Relaxed surfaces of CaMnB4 (Cmmm)

Miller indices refer to the conventional cell with roughly a = 7.3 Å, b = 9.4 Å, c = 3.4 Å. A slab's termination, or an adsorbate's site, needn't be the most stable one. Unless it was free, the lattice is the bulk crystal's, which may come from another functional.

A (131) slab (40 B, 10 Ca and 10 Mn atoms), relaxed in r2SCAN:
60
Lattice="6.8459 0 0 -2.2637 7.7356 0 0 0 24.8859" pbc="T T F"
Ca 4.193 6.154 7.632
B 0.652 0.938 7.715
B -0.324 7.632 7.68
Mn 2.487 1.911 7.773
B 3.99 3.451 7.797
Ca -0.087 3.473 7.978
B 1.596 5.595 8.046
B 2.523 4.117 8.348
B 4.641 2.039 8.466
B 0.054 6.165 8.463
Mn 1.646 7.661 8.473
B 5.966 0.907 8.568
B 2.155 2.919 9.718
B 3.487 1.751 9.761
B -1.011 5.445 9.787
Mn 4.212 3.9 9.855
B 3.267 7.487 9.95
Ca 1.28 0.345 10.126
Ca 1.643 5.408 10.517
B 4.258 6.016 10.509
Mn 5.556 1.914 10.583
B 3.939 0.356 10.687
B -0.558 4.031 10.685
B 0.74 2.887 10.803
B 5.125 3.698 11.91
B 3.84 4.859 11.868
B 0.305 1.735 12.146
Mn -0.961 5.824 12.074
B 0.68 7.393 12.059
Ca 2.916 2.327 12.241
Ca 3.321 7.357 12.644
B 1.349 0.213 12.739
B 5.557 2.29 12.827
Mn 0.351 3.859 12.811
B 2.396 4.824 13.017
B 1.111 5.985 12.975
B -1.349 6.796 14.082
B 4.561 1.593 14.198
B -0.052 5.652 14.2
Mn 2.944 0.034 14.302
B 1.979 3.668 14.376
Ca 4.594 4.275 14.368
Ca 0.374 1.603 14.759
B 2.97 2.196 14.936
Mn 2.024 5.784 15.03
B 5.013 0.197 15.124
B 0.402 4.239 15.098
B 4.081 6.765 15.167
B 2.534 1.041 16.318
Mn 4.591 2.023 16.412
B -0.664 3.519 16.422
B 1.596 7.644 16.419
B 3.714 5.567 16.538
B 4.64 4.089 16.84
Ca -0.523 6.211 16.907
Mn 6.013 0.037 17.112
B 2.246 6.232 17.088
B 1.002 1.01 17.17
B -0.285 2.052 17.205
Ca 2.043 3.529 17.253

A (010) slab (24 B, 6 Ca and 6 Mn atoms), relaxed in r2SCAN:
36
Lattice="3.365 0 0 0 7.324 0 0 0 28.1386" pbc="T T F"
Ca 0 0 7.377
B 1.682 2.001 8.067
B 1.682 5.323 8.067
B 1.682 3.662 8.342
Mn 0 2.433 9.341
Mn 0 4.891 9.342
B 1.682 0.911 9.382
B 1.682 6.413 9.382
B 1.682 3.662 10.177
B 1.682 2.047 10.825
B 1.682 5.277 10.825
Ca 0 0 11.215
Ca 0 3.662 12.198
B 1.682 1.626 12.601
B 1.682 5.697 12.601
B 1.682 0 13.212
Mn 0 1.248 14.069
B 1.682 2.711 14.069
B 1.682 4.612 14.069
Mn 0 6.075 14.069
B 1.682 0 14.927
B 1.682 1.626 15.538
B 1.682 5.697 15.538
Ca 0 3.662 15.94
Ca 0 0 16.923
B 1.682 2.047 17.313
B 1.682 5.277 17.313
B 1.682 3.662 17.961
B 1.682 0.911 18.757
Mn 0 2.433 18.797
Mn 0 4.891 18.797
B 1.682 6.413 18.757
B 1.682 3.662 19.797
B 1.682 2.001 20.072
B 1.682 5.323 20.072
Ca 0 0 20.762

A (110) slab (16 B, 4 Ca and 4 Mn atoms), relaxed in r2SCAN:
24
Lattice="3.365 0 0 0 5.9619 0 0 0 25.1612" pbc="T T F"
B 1.682 2.231 7.596
Ca 0 0.033 7.725
B 1.682 3.851 7.724
Mn 0 3.058 8.7
B 1.682 1.543 9.148
B 1.682 4.453 9.344
B 1.682 0.097 10.067
B 1.682 2.923 10.228
Mn 0 1.49 10.651
Ca 0 4.508 11.447
B 1.682 0.59 11.824
B 1.682 2.413 11.874
B 1.682 3.548 13.289
B 1.682 5.371 13.338
Ca 0 1.453 13.716
Mn 0 4.471 14.511
B 1.682 3.039 14.935
B 1.682 5.864 15.095
B 1.682 1.508 15.818
B 1.682 4.418 16.014
Mn 0 2.904 16.462
B 1.682 2.11 17.438
Ca 0 5.928 17.438
B 1.682 3.731 17.566

A (111) slab (32 B, 8 Ca and 8 Mn atoms, net moment 1.4 μB), relaxed in r2SCAN with the first 16 atoms held:
48
Lattice="5.9619 0 0 1.4632 6.6878 0 0 0 26.3432" pbc="T T F"
Ca 5.961 5.703 11.256
Mn 2.946 5.042 11.641
B 3.549 1.459 11.78
B 5.375 1.498 11.757
B 0.587 0.195 12.516
B 2.413 0.234 12.493
Mn 4.479 3.339 12.632
Ca 1.464 2.678 13.017
B 4.388 5.491 13.326
B 1.558 5.363 13.401
B 5.867 4.711 13.78
B 3.037 4.583 13.855
Ca 4.498 0.709 14.164
Mn 1.482 0.047 14.549
B 3.549 3.152 14.688
B 5.375 3.191 14.665
B 4.565 0.614 7.687
B 1.575 1.877 7.798
B 6.078 1.123 7.9
B 3.099 1.277 8.009
Ca 5.897 3.964 8.092
Mn 2.824 3.332 8.756
B 6.857 6.449 8.923
B 5.083 6.476 8.888
B 3.868 5.237 9.488
B 2.034 5.208 9.557
Mn 4.451 1.668 9.776
Ca 1.475 0.94 10.142
B 4.388 3.801 10.341
B 1.525 3.679 10.491
B 5.86 3.024 10.857
B 3.034 2.907 10.956
B 0.564 1.891 15.419
B 2.416 1.923 15.394
Mn 4.482 5.018 15.569
Ca 1.452 4.416 15.834
B 2.919 0.498 16.242
B 0.084 0.38 16.322
B 5.883 6.417 16.721
B 3.012 6.294 16.801
Ca 4.499 2.407 17.243
Mn 1.512 1.824 17.426
B 5.414 4.834 17.616
B 3.545 4.801 17.653
B 2.319 3.646 18.089
B 6.639 3.629 18.092
Mn 4.456 6.661 18.409
Ca 1.484 6.005 18.964
